Relaxed structures: In0.25Al0.625Ga0.125As/GaAs on GaAs(001)

Each layer is strained to the substrate's lattice, and an alloy is one quasirandom cell.

A superlattice of the two layers (Al13As48Ga28In7), relaxed in r2SCAN:
96
Lattice="7.9917 0 0 0 7.9917 0 0 0 34.5852" pbc="T T T"
Al 4.033 4.001 0.74
Ga 7.943 4.001 0.733
Al 4.044 7.986 0.742
In 7.942 7.988 0.747
As 1.991 3.998 2.058
As 5.988 4.004 2.245
As 2.097 7.99 2.15
As 5.895 7.985 2.337
In 2.01 2.022 3.726
Al 5.984 2.016 3.699
In 2.007 5.969 3.729
Ga 5.98 5.976 3.74
As 4.114 2.01 5.238
As 7.879 2 5.22
As 4.085 5.985 5.275
As 7.9 5.993 5.256
Al 7.946 0.017 6.648
Al 4.039 3.981 6.648
Al 7.942 3.98 6.648
Al 4.044 0.019 6.65
As 2 0.097 8
As 2.006 3.901 7.98
As 5.996 0.001 8.132
As 5.98 3.996 8.111
Al 2.02 2.014 9.521
Al 5.98 2.012 9.528
In 2.024 5.983 9.533
Al 5.977 5.98 9.527
As 7.984 2.089 10.897
As 4.014 1.995 10.985
As 7.884 5.908 10.993
As 4.116 5.998 11.081
Al 4.042 3.976 12.444
Ga 7.932 3.975 12.447
Al 4.054 0.021 12.457
In 7.929 0.028 12.466
As 1.993 3.989 13.748
As 2.098 0.004 13.849
As 5.983 3.968 13.968
As 5.888 0.019 14.072
In 2.013 2.026 15.429
In 2.01 5.963 15.413
Ga 5.975 5.967 15.429
Al 5.977 2.018 15.465
As 7.903 2.002 16.944
As 7.9 5.988 16.926
As 4.083 2.02 16.981
As 4.082 5.969 16.962
Ga 4.026 7.986 18.347
Ga 7.956 7.987 18.339
Ga 4.027 3.999 18.39
Ga 7.955 3.999 18.35
As 1.987 4 19.738
As 1.993 7.986 19.721
As 6.001 3.997 19.812
As 5.994 7.989 19.793
Ga 1.994 1.994 21.146
Ga 5.996 1.994 21.199
Ga 1.994 5.996 21.154
Ga 5.996 5.997 21.203
As 0.012 1.995 22.583
As 3.983 1.996 22.579
As 0.011 5.996 22.587
As 3.984 5.994 22.582
Ga 0.006 0 23.991
Ga 3.99 0 23.991
Ga 0.006 3.995 23.991
Ga 3.99 3.995 23.99
As 1.996 0 25.402
As 5.996 0 25.394
As 1.997 3.995 25.406
As 5.995 3.995 25.398
Ga 1.996 1.995 26.809
Ga 5.997 1.994 26.809
Ga 1.996 5.996 26.809
Ga 5.997 5.996 26.809
As 0.004 1.995 28.225
As 3.993 1.988 28.21
As 0.004 5.995 28.226
As 3.993 6.003 28.211
Ga 0.007 0 29.643
Ga 3.991 0 29.638
Ga 0.006 3.995 29.636
Ga 3.99 3.995 29.595
As 5.993 0 31.042
As 2.021 3.994 31.035
As 5.972 3.995 31.002
As 2.001 0.002 31.074
Ga 5.977 2.016 32.427
Ga 5.976 5.975 32.424
Ga 2.023 2.016 32.478
Ga 2.022 5.975 32.47
As 7.969 2.088 33.818
As 7.971 5.905 33.809
As 4.03 1.998 33.91
As 4.025 5.993 33.9
